Relaxed structures: Pmn21 AgCd2GaS4(110) on P63/mmc WS2(0001)

1 cell of AgCd2GaS4(110) on 8 of WS2(0001), with [001] along [11-20]; the film is strained by +2.8% and −4.2% in the plane and +0.5% along its normal. The learned potential PET-MAD placed the film on the substrate, for up to three pairs of terminations. DFT then relaxed up to 6 Å on each side of the interface, with the rest of the substrate held and the rest of the film rigid, and the same atoms of each slab alone.

The strained slab of Pmn21 AgCd2GaS4(110) alone (10 Ag, 20 Cd, 10 Ga and 40 S atoms), relaxed in r2SCAN+rVV10:
80
Lattice="6.3348 0 0 0 10.9722 0 0 0 40.32" pbc="T T F"
S 4.764 3.127 7.432
S 1.513 6.146 7.867
Ag 2.501 3.911 7.99
Cd 5.624 5.207 8.373
S 4.814 10.639 8.648
Ga 5.386 1.809 9.136
S 1.349 1.889 9.128
Cd 2.442 10.669 9.276
Ga 2.223 6.663 9.915
S 4.48 6.745 9.991
S 1.535 8.771 10.535
Cd 5.367 9.042 10.511
S 4.75 2.628 11.196
Cd 2.22 2.863 11.303
S 1.526 5.255 11.598
Ag 5.314 5.063 11.709
Ag 2.192 9.877 12.707
S 4.721 9.721 12.865
Cd 5.421 1.159 13.142
S 1.606 1.337 13.24
Cd 2.25 5.946 13.909
S 4.771 6.114 14.024
S 1.361 8.232 14.462
Ga 5.438 8.256 14.464
Ga 2.268 2.132 15.27
S 4.527 2.161 15.269
S 1.604 4.274 15.711
Cd 5.418 4.444 15.829
S 4.773 9.051 16.495
Cd 2.252 9.231 16.593
S 1.554 0.668 16.872
Ag 5.356 0.515 17.019
Ag 2.192 5.285 17.998
S 4.721 5.128 18.156
Cd 5.421 7.539 18.433
S 1.606 7.717 18.531
Cd 2.25 1.353 19.2
S 4.771 1.521 19.315
S 1.361 3.64 19.753
Ga 5.438 3.663 19.755
Ga 2.268 8.512 20.562
S 4.527 8.54 20.56
S 1.604 10.654 21.002
Cd 5.418 10.823 21.12
S 4.773 4.458 21.786
Cd 2.252 4.638 21.884
S 1.554 7.048 22.163
Ag 5.356 6.895 22.31
Ag 2.192 0.692 23.289
S 4.721 0.536 23.448
Cd 5.421 2.946 23.724
S 1.606 3.124 23.822
Cd 2.25 7.733 24.491
S 4.771 7.901 24.606
S 1.361 10.02 25.044
Ga 5.438 10.043 25.047
Ga 2.268 3.919 25.853
S 4.527 3.948 25.852
S 1.604 6.061 26.293
Cd 5.418 6.231 26.411
S 4.773 10.838 27.077
Cd 2.252 0.045 27.175
S 1.554 2.455 27.454
Ag 5.356 2.302 27.602
Ag 2.151 7.103 28.609
S 4.695 6.924 28.721
Cd 5.391 9.317 29.016
S 1.584 9.547 29.121
Cd 2.198 3.139 29.808
S 4.7 3.41 29.776
S 1.313 5.434 30.337
Ga 5.391 5.517 30.405
Cd 5.607 1.509 31.032
S 4.514 10.293 31.187
Ga 2.218 10.366 31.181
S 1.643 1.536 31.666
Cd 2.458 6.973 31.955
Ag 5.662 8.269 32.318
S 4.681 6.033 32.455
S 1.595 9.05 32.888
